Relaxed surfaces of ReTi2ScMo2Cu12Se12S4Te8Cs6 (Pm)

Miller indices refer to the conventional cell with roughly a = 17.2 Å, b = 8.0 Å, c = 10.6 Å, beta = 105.6°. A slab's termination, or an adsorbate's site, needn't be the most stable one. Unless it was free, the lattice is the bulk crystal's, which may come from another functional.

A (001) slab (12 Cs, 24 Cu, 4 Mo, 2 Re, 8 S, 2 Sc, 24 Se, 16 Te and 4 Ti atoms), relaxed in r2SCAN with the first 45 atoms held:
96
Lattice="7.9297 0 0 0 17.2538 0 0 0 34.7448" pbc="T T F"
Cu 1.998 2.801 12.479
Cu 5.932 2.801 12.479
S 3.965 4.146 12.508
Cu 3.965 0.058 14.249
S 2.042 1.409 14.326
S 5.888 1.409 14.326
Te 1.871 7.066 14.27
Te 6.059 7.066 14.27
Mo 3.965 8.528 14.259
Cu 3.965 11.444 14.346
Te 1.865 12.896 14.322
Te 6.064 12.896 14.322
Mo 3.965 14.367 14.275
Cu 3.965 5.635 14.383
Sc 3.965 2.859 14.608
Cs 0 16.187 15.94
Cs 0 3.919 16.016
Cs 0 9.946 16.267
Te 3.965 15.831 16.337
S 3.965 4.487 16.395
Te 3.965 9.918 16.405
Se 0 12.876 18.34
Se 0 1.546 18.516
Cs 3.965 1.582 18.526
Se 0 6.919 18.664
Cs 3.965 12.913 18.685
Cs 3.965 7.053 19.032
Ti 0 11.419 20.216
Se 1.935 9.968 20.286
Se 5.995 9.968 20.286
Cu 0 14.319 20.285
Se 1.943 15.805 20.262
Se 5.986 15.805 20.262
Ti 0 17.209 20.3
Cu 0 8.476 20.498
Cu 0 2.857 20.552
Re 0 5.653 20.593
Se 1.902 4.308 20.654
Se 6.028 4.308 20.654
Se 0 12.794 22.233
Cu 1.952 11.332 22.313
Cu 5.978 11.332 22.313
Te 3.965 12.917 22.339
Cu 1.994 17.083 22.312
Cu 5.936 17.083 22.312
Se 0 9.99 8.191
Se 0 15.96 8.306
Cs 3.965 15.433 8.385
Se 0 4.122 8.549
Cs 3.965 9.989 8.485
Cs 3.965 4.424 9.158
Ti 0 8.579 10.069
Cu 0 11.456 10.1
Se 1.938 12.943 10.11
Se 5.991 12.943 10.11
Ti 0 14.381 10.094
Se 1.942 7.139 10.176
Se 5.988 7.139 10.176
Cu 0 0.019 10.331
Re 0 2.822 10.447
Cu 0 5.647 10.385
Se 1.906 1.474 10.482
Se 6.024 1.474 10.482
Se 0 9.971 12.09
Cu 1.988 14.241 12.149
Cu 5.942 14.241 12.149
Cu 1.946 8.515 12.182
Cu 5.983 8.515 12.182
Te 3.965 10.085 12.187
Se 0 15.674 12.179
Te 3.965 15.861 12.164
Se 0 4.225 12.359
Se 0 1.258 22.366
Te 3.965 1.447 22.354
Se 0 7.066 22.492
Cu 2.002 5.623 22.638
Cu 5.928 5.623 22.638
S 3.965 6.937 22.644
Te 1.885 9.872 24.397
Te 6.044 9.872 24.397
Mo 3.965 11.358 24.415
Cu 3.965 2.871 24.456
S 2.031 4.228 24.487
S 5.899 4.228 24.487
Cu 3.965 8.44 24.496
Cu 3.965 14.263 24.516
Te 1.871 15.734 24.472
Te 6.058 15.734 24.472
Mo 3.965 17.218 24.472
Sc 3.965 5.678 24.791
Cs 0 1.84 25.824
Cs 0 12.758 26.023
Cs 0 6.659 26.199
S 3.965 7.337 26.491
Te 3.965 1.402 26.557
Te 3.965 12.739 26.575
